Relaxed structures: P-6m2 MoP(10-10) on C2/c ZrMo2O8(001)

9 cells of MoP(10-10) on 2 of ZrMo2O8(001), with [2-42-3] along [1-10]; the film is strained by +2.4% and −4.7% in the plane and +1.1% along its normal. The learned potential PET-MAD placed the film on the substrate, for up to three pairs of terminations. DFT then relaxed up to 6 Å on each side of the interface, with the rest of the substrate held and the rest of the film rigid, and the same atoms of each slab alone.

The interface (69 Mo, 96 O, 45 P and 12 Zr atoms), relaxed in r2SCAN+rVV10:
222
Lattice="6.9537 0 0 -1.9134 12.962 0 0 0 46.08" pbc="T T F"
O 4.475 0.001 7.061
O 0.041 6.482 7.061
O 0.126 1.477 7.23
O 2.646 7.958 7.23
O 1.571 4.081 7.847
O 4.091 10.562 7.847
O 5.857 3.843 8.014
O 4.037 5.753 8.032
O 1.423 10.324 8.014
O -0.397 12.234 8.032
Mo 0.285 2.905 8.329
Zr 1.99 6.142 8.298
Mo 5.728 6.415 8.308
Mo 2.806 9.386 8.329
Zr 4.51 12.623 8.298
Mo 1.294 12.896 8.308
O 2.803 1.538 8.686
O 5.323 8.018 8.686
O 6.605 1.325 9.547
O 0.136 5.941 9.501
O 2.171 7.806 9.547
O 2.657 12.422 9.501
O 0.446 3.368 10.281
O 2.419 5.29 10.319
O 2.966 9.849 10.281
O 4.939 11.771 10.319
O 3.978 3.043 10.917
O -0.456 9.524 10.917
O 5.205 5.462 11.107
O 0.771 11.943 11.107
Mo 6.64 1.821 11.438
Mo 2.207 8.303 11.438
Mo 3.69 4.602 11.475
Zr 0.355 5.13 11.469
Mo -0.744 11.083 11.475
Zr 2.875 11.611 11.469
O 5.271 0.741 11.735
O 0.837 7.222 11.735
O 0.993 0.944 12.036
O 3.513 7.425 12.036
O -0.488 3.333 12.525
O 2.033 9.814 12.525
O 2.004 4.552 12.638
O 4.525 11.033 12.638
O 4.188 4.441 13.413
O -0.245 10.922 13.413
O -0.273 5.66 13.526
O 2.247 12.141 13.526
O 2.688 1.522 14.075
O 5.208 8.003 14.075
O 5.378 1.754 14.347
O 0.945 8.235 14.347
Zr 5.841 3.804 14.602
Mo 2.485 4.364 14.553
Zr 1.407 10.285 14.602
Mo 5.005 10.845 14.553
Mo 4.015 0.654 14.651
Mo -0.419 7.135 14.651
O 0.965 3.492 14.858
O 3.486 9.973 14.858
O 2.156 5.916 15.129
O 4.676 12.397 15.129
O 3.807 3.694 15.679
O -0.627 10.175 15.679
O 5.846 5.575 15.792
O 1.412 12.056 15.792
O 4.014 1.17 16.567
O -0.419 7.651 16.567
O 6.053 3.051 16.68
O 1.619 9.532 16.68
O 0.75 0.829 17.23
O 3.27 7.31 17.23
O 1.941 3.253 17.501
O 4.461 9.734 17.501
Mo 5.845 6.091 17.707
Mo 1.411 12.572 17.707
Mo 0.421 2.381 17.806
Zr 4.019 2.941 17.756
Mo 2.942 8.862 17.806
Zr -0.415 9.422 17.756
O 4.481 4.991 18.012
O 0.048 11.472 18.012
O 0.218 5.223 18.284
O 2.738 11.704 18.284
O 3.179 1.085 18.833
O 5.7 7.566 18.833
O 5.671 2.304 18.946
O 1.238 8.784 18.946
O 0.902 2.193 19.721
O 3.422 8.674 19.721
O 3.394 3.412 19.834
O -1.04 9.893 19.834
O 4.505 12.336 20.243
O 1.867 5.712 20.37
O 4.552 5.98 20.713
O 0.215 12.483 20.684
Mo 1.696 8.614 20.842
Zr 2.581 1.578 20.939
Mo 6.171 2.137 20.865
Zr 5.066 8.045 20.911
Mo -1.196 11.417 20.895
Mo 3.188 4.869 20.975
O 4.654 1.269 21.215
O 0.192 7.731 21.191
O 5.882 3.693 21.434
O 1.394 10.156 21.435
O 3.031 7.918 21.935
O 0.54 1.485 22.01
O 4.939 9.875 22.008
O 2.605 3.321 22.127
O -1.267 11.939 22.771
O 3.044 5.476 22.906
O 5.235 7.329 23.011
O 2.813 0.783 23.118
O 2.635 11.544 23.469
O 1.252 7.722 23.882
Mo 4.894 10.432 23.909
Zr 0.782 0.712 24.032
O 5.609 1.035 24.015
Zr 3.262 7.305 23.951
O 4.413 3.362 24.125
Mo 2.825 3.896 24.094
Mo 4.136 0.046 24.2
O -0.115 5.353 24.223
Mo -0.34 7.02 24.281
O 3.528 9.307 24.271
O 1.511 2.677 24.387
O -0.72 9.534 24.488
O 4.814 11.877 24.987
O 0.335 12.448 25.173
O 2.557 5.577 25.28
O 4.886 7.192 25.411
P 0.009 11.891 26.725
P 4.605 0.088 26.79
P 0.523 1.504 26.796
P 3.362 3.015 26.805
P 1.048 8.705 26.798
P 6.279 4.335 26.887
P 2.262 5.762 26.918
P 5.049 7.303 27.022
P 3.904 10.141 27.041
Mo 5.426 2.223 27.913
Mo 0.195 6.562 27.881
Mo 1.86 10.891 27.912
Mo 4.821 12.337 27.88
Mo 2.616 0.893 27.986
Mo 1.347 3.675 27.963
Mo 4.297 5.091 27.98
Mo 2.99 7.977 28.007
Mo -0.984 9.456 27.953
P 6.062 0.792 29.749
P 1.967 2.264 29.824
P 4.847 3.651 29.797
P 0.775 5.129 29.777
P 3.656 6.552 29.819
P -0.411 7.995 29.762
P 2.458 9.46 29.819
P -1.607 10.909 29.754
P 1.271 12.321 29.777
Mo 1.143 0.089 30.738
Mo 4.019 1.522 30.739
Mo 4.511 8.733 30.744
Mo 0.415 10.166 30.742
Mo -0.07 2.961 30.757
Mo 2.814 4.404 30.758
Mo 5.698 5.84 30.755
Mo 1.614 7.282 30.755
Mo 3.306 11.61 30.75
P 4.616 0.084 32.617
P 0.541 1.524 32.617
P 3.418 2.964 32.617
P 6.296 4.405 32.617
P 2.221 5.845 32.617
P 5.098 7.285 32.617
P 1.023 8.725 32.617
P 3.901 10.165 32.617
P -0.175 11.606 32.617
Mo 2.578 0.806 33.575
Mo 5.456 2.247 33.575
Mo 1.38 3.687 33.575
Mo 4.258 5.127 33.575
Mo 0.182 6.567 33.575
Mo 3.06 8.007 33.575
Mo -1.016 9.448 33.575
Mo 1.862 10.888 33.575
Mo 4.74 12.328 33.575
P 6.053 0.806 35.44
P 1.977 2.246 35.44
P 4.855 3.686 35.44
P 0.779 5.127 35.44
P 3.657 6.567 35.44
P -0.419 8.007 35.44
P 2.459 9.447 35.44
P 5.337 10.887 35.44
P 1.261 12.328 35.44
Mo 1.136 0.088 36.396
Mo 4.014 1.528 36.396
Mo -0.061 2.968 36.396
Mo 2.817 4.409 36.396
Mo 5.694 5.849 36.396
Mo 1.619 7.289 36.396
Mo 4.497 8.729 36.396
Mo 0.421 10.169 36.396
Mo 3.299 11.61 36.396
P 4.614 0.088 38.293
P 0.538 1.528 38.293
P 3.416 2.968 38.293
P 6.294 4.409 38.293
P 2.218 5.849 38.293
P 5.096 7.289 38.293
P 1.02 8.729 38.293
P 3.898 10.169 38.293
P -0.178 11.61 38.293
Mo 2.575 0.808 39.056
Mo 5.453 2.248 39.056
Mo 1.377 3.688 39.056
Mo 4.255 5.129 39.056
Mo 0.179 6.569 39.056
Mo 3.057 8.009 39.056
Mo -1.019 9.449 39.056
Mo 1.859 10.889 39.056
Mo 4.737 12.33 39.056

The strained slab of P-6m2 MoP(10-10) alone (45 Mo and 45 P atoms), relaxed in r2SCAN+rVV10:
90
Lattice="6.9537 0 0 -1.9134 12.962 0 0 0 25.6" pbc="T T F"
P 0.645 1.431 6.693
P 3.523 2.871 6.693
P -0.552 4.311 6.693
P 2.326 5.751 6.693
P 5.204 7.191 6.693
P 1.128 8.632 6.693
P 4.006 10.072 6.693
P -0.07 11.512 6.693
P 2.808 12.952 6.693
Mo 2.684 0.711 7.772
Mo 5.562 2.151 7.772
Mo 1.486 3.591 7.772
Mo 4.364 5.031 7.772
Mo 0.288 6.471 7.772
Mo 3.166 7.912 7.772
Mo -0.91 9.352 7.772
Mo 1.968 10.792 7.772
Mo 4.846 12.232 7.772
P 6.16 0.71 9.6
P 2.084 2.151 9.6
P 4.962 3.591 9.6
P 0.886 5.031 9.6
P 3.764 6.471 9.6
P -0.312 7.912 9.6
P 2.566 9.352 9.6
P -1.51 10.792 9.6
P 1.369 12.232 9.6
Mo 4.122 1.43 10.557
Mo 0.046 2.871 10.557
Mo 2.924 4.311 10.557
Mo 5.802 5.751 10.557
Mo 1.726 7.191 10.557
Mo 4.604 8.632 10.557
Mo 0.528 10.072 10.557
Mo 3.406 11.512 10.557
Mo -0.669 12.952 10.557
P 0.645 1.43 12.428
P 3.523 2.87 12.428
P -0.552 4.311 12.428
P 2.326 5.751 12.428
P 5.204 7.191 12.428
P 1.128 8.631 12.428
P 4.006 10.071 12.428
P -0.07 11.512 12.428
P 2.808 12.952 12.428
Mo 2.683 0.712 13.386
Mo 5.561 2.152 13.386
Mo 1.485 3.593 13.386
Mo 4.363 5.033 13.386
Mo 0.287 6.473 13.386
Mo 3.165 7.913 13.386
Mo -0.911 9.354 13.386
Mo 1.967 10.794 13.386
Mo 4.845 12.234 13.386
P 6.158 0.712 15.251
P 2.082 2.152 15.251
P 4.96 3.592 15.251
P 0.884 5.033 15.251
P 3.762 6.473 15.251
P -0.314 7.913 15.251
P 2.564 9.353 15.251
P -1.512 10.793 15.251
P 1.366 12.234 15.251
Mo 4.119 1.434 16.208
Mo 0.044 2.874 16.208
Mo 2.922 4.315 16.208
Mo 5.8 5.755 16.208
Mo 1.724 7.195 16.208
Mo 4.602 8.635 16.208
Mo 0.526 10.075 16.208
Mo 3.404 11.516 16.208
Mo -0.672 12.956 16.208
P 0.643 1.434 18.105
P 3.521 2.874 18.105
P -0.555 4.314 18.105
P 2.323 5.755 18.105
P 5.201 7.195 18.105
P 1.125 8.635 18.105
P 4.003 10.075 18.105
P -0.073 11.516 18.105
P 2.805 12.956 18.105
Mo 2.68 0.714 18.867
Mo 5.558 2.154 18.867
Mo 1.482 3.594 18.867
Mo 4.36 5.035 18.867
Mo 0.284 6.475 18.867
Mo 3.162 7.915 18.867
Mo -0.914 9.355 18.867
Mo 1.964 10.796 18.867
Mo 4.842 12.236 18.867
